Relaxed point defects in Zr5Si4 (P41212)

Each is one defect in a periodic cell, named by the atoms that it adds and removes. Nearby atoms may have rearranged, and its site needn't be the most stable one. Unless it was free, the lattice is the bulk crystal's, which may come from another functional.

One Si vacancy (Si31Zr40), relaxed in r2SCAN:
71
Lattice="7.1405 7.1405 0 -7.1405 7.1405 0 0 0 13.0627" pbc="T T T"
Zr 1.274 8.437 0.01
Zr -3.538 6.085 0.445
Zr 3.644 6.106 0.507
Si 1.383 3.888 0.847
Si 1.442 11.088 0.81
Si -1.437 8.187 0.935
Si 5.678 8.17 0.95
Zr 0.034 6.065 1.536
Zr 0.021 13.24 1.623
Zr -3.568 9.661 1.655
Zr 3.566 9.669 1.663
Si -2.088 4.614 2.298
Si -2.085 11.744 2.321
Si -4.988 7.505 2.45
Si 2.141 7.497 2.444
Zr -0.012 2.47 2.819
Zr 0.003 9.652 2.795
Zr -4.817 4.828 3.265
Zr 2.323 4.826 3.253
Zr -2.5 7.144 3.726
Zr 4.64 7.146 3.724
Si -0.37 5.005 4.04
Si -0.363 12.132 4.083
Si -4.611 9.237 4.212
Si 2.516 9.246 4.209
Zr -2.533 3.582 4.858
Zr -6.101 7.132 4.919
Zr 1.036 7.134 4.903
Zr -2.528 10.716 4.885
Si -1.054 1.462 5.583
Si -1.051 8.603 5.595
Si -3.941 5.714 5.724
Si 3.201 5.712 5.713
Zr 1.049 3.563 6.044
Zr 1.061 10.702 6.072
Zr -1.258 5.885 6.517
Zr 5.884 5.883 6.537
Zr -3.578 8.208 7.015
Zr 3.554 8.2 7.003
Si -1.458 3.183 7.313
Si 1.47 6.095 7.439
Si -1.435 10.341 7.352
Si -5.683 6.086 7.479
Zr -0.01 1.04 8.144
Zr -3.565 4.616 8.188
Zr 3.563 4.616 8.198
Zr -0.009 8.167 8.154
Si 2.092 9.669 8.847
Si 2.097 2.53 8.878
Si -2.133 6.771 9.007
Si 4.993 6.77 8.994
Zr -0.032 4.602 9.196
Zr -0.009 11.779 9.344
Zr 4.805 9.447 9.788
Zr -2.318 9.47 9.816
Zr 2.506 7.164 10.234
Zr -4.621 7.139 10.285
Si 0.337 2.183 10.608
Si 0.381 9.278 10.617
Si -2.476 5.021 10.748
Si 4.574 5.06 10.776
Zr 2.418 3.679 11.448
Zr 2.545 10.716 11.404
Zr -0.943 7.093 11.467
Zr 6.109 7.16 11.452
Si 1.049 12.815 12.115
Si -3.18 8.604 12.234
Si 3.936 8.56 12.262
Zr -1.132 3.501 12.647
Zr -1.058 10.724 12.607
Zr -5.878 8.392 13.052
